Relaxed crystal structures

Pb3Zr2TiO9 (P3m1), relaxed in HSE06:
{"group": "P3m1", "cell": {"a": 5.772, "c": 7.191}, "sites": [["Pb", "1a", 0, 0, 0], ["Pb", "1b", "1/3", "2/3", 0.3346], ["Pb", "1c", "2/3", "1/3", 0.6539], ["Zr", "1a", 0, 0, 0.5367], ["Zr", "1b", "1/3", "2/3", 0.8811], ["Ti", "1c", "2/3", "1/3", 0.2067], ["O", "3d", 0.1595, 0.8405, 0.7424], ["O", "3d", 0.5, 0.5, 0.0838], ["O", "3d", 0.8228, 0.1772, 0.4011]]}

Ba2TiTeO6 (Fm-3m), relaxed in HSE06:
{"group": "Fm-3m", "cell": {"a": 8.266}, "sites": [["Ba", "8c", 0.25, 0.25, 0.25], ["Ti", "4a", 0, 0, 0], ["Te", "4b", 0.5, 0.5, 0.5], ["O", "24e", 0.2388, 0, 0]]}

Pb2TiGeO6 (I4mm), relaxed in HSE06:
{"group": "I4mm", "cell": {"a": 5.265, "c": 9.507}, "sites": [["Pb", "4b", 0, 0.5, 0.215], ["Ti", "2a", 0, 0, 0.9897], ["Ge", "2a", 0, 0, 0.4844], ["O", "8c", 0.2571, 0.2571, 0.0424], ["O", "2a", 0, 0, 0.3004], ["O", "2a", 0, 0, 0.8108]]}

PbGeO3 (P4mm), relaxed in HSE06:
{"group": "P4mm", "cell": {"a": 3.615, "c": 4.953}, "sites": [["Pb", "1a", 0, 0, 0], ["Ge", "1b", 0.5, 0.5, 0.5292], ["O", "1b", 0.5, 0.5, 0.1791], ["O", "2c", 0.5, 0, 0.649]]}

Pb4ZrTi3O12 (I4mm), relaxed in HSE06:
{"group": "I4mm", "cell": {"a": 7.767, "c": 9.156}, "sites": [["Pb", "8c", 0.2415, 0.2415, 0], ["Zr", "2a", 0, 0, 0.2861], ["Ti", "2a", 0, 0, 0.7736], ["Ti", "4b", 0, 0.5, 0.2794], ["O", "2a", 0, 0, 0.0768], ["O", "2a", 0, 0, 0.5856], ["O", "4b", 0, 0.5, 0.0923], ["O", "8d", 0.2598, 0, 0.3378], ["O", "8d", 0.2481, 0, 0.8293]]}

BaPbTi2O6 (P4mm), relaxed in HSE06:
{"group": "P4mm", "cell": {"a": 5.458, "c": 4.564}, "sites": [["Pb", "1a", 0, 0, 0], ["Ba", "1b", 0.5, 0.5, 0.0947], ["Ti", "2c", 0.5, 0, 0.5807], ["O", "2c", 0.5, 0, 0.2011], ["O", "4d", 0.2497, 0.2497, 0.6712]]}

SrPbTi2O6 (P4mm), relaxed in HSE06:
{"group": "P4mm", "cell": {"a": 5.489, "c": 4.092}, "sites": [["Pb", "1a", 0, 0, 0], ["Sr", "1b", 0.5, 0.5, 0.0493], ["Ti", "2c", 0.5, 0, 0.548], ["O", "2c", 0.5, 0, 0.1137], ["O", "4d", 0.2524, 0.2524, 0.6132]]}

BaPb3Ti4O12 (I4mm), relaxed in HSE06:
{"group": "I4mm", "cell": {"a": 7.661, "c": 9.323}, "sites": [["Ba", "2a", 0, 0, 0.045], ["Pb", "2a", 0, 0, 0.501], ["Pb", "4b", 0, 0.5, 0.0003], ["Ti", "8c", 0.2541, 0.2541, 0.2856], ["O", "8c", 0.2494, 0.2494, 0.1011], ["O", "8d", 0.247, 0, 0.3363], ["O", "8d", 0.2535, 0, 0.8377]]}

CaPbTi2O6 (Cmc21), relaxed in r2SCAN:
{"group": "Cmc2_1", "cell": {"a": 7.712, "b": 7.772, "c": 7.955}, "sites": [["Ca", "4a", 0, 0.0095, 0], ["Pb", "4a", 0, 0.4907, 0.4857], ["Ti", "8b", 0.2486, 0.2481, 0.7333], ["O", "4a", 0, 0.2144, 0.248], ["O", "4a", 0, 0.2332, 0.6747], ["O", "8b", 0.2117, 0.2406, 0.959], ["O", "8b", 0.2332, 0.496, 0.2022]]}

SrPb3Ti4O12 (I4mm), relaxed in HSE06:
{"group": "I4mm", "cell": {"a": 7.591, "c": 9.356}, "sites": [["Sr", "2a", 0, 0, 0.045], ["Pb", "2a", 0, 0, 0.5376], ["Pb", "4b", 0, 0.5, 0.0354], ["Ti", "8c", 0.2498, 0.2498, 0.3151], ["O", "8c", 0.2325, 0.2325, 0.1319], ["O", "8d", 0.2463, 0, 0.3786], ["O", "8d", 0.2542, 0, 0.8616]]}
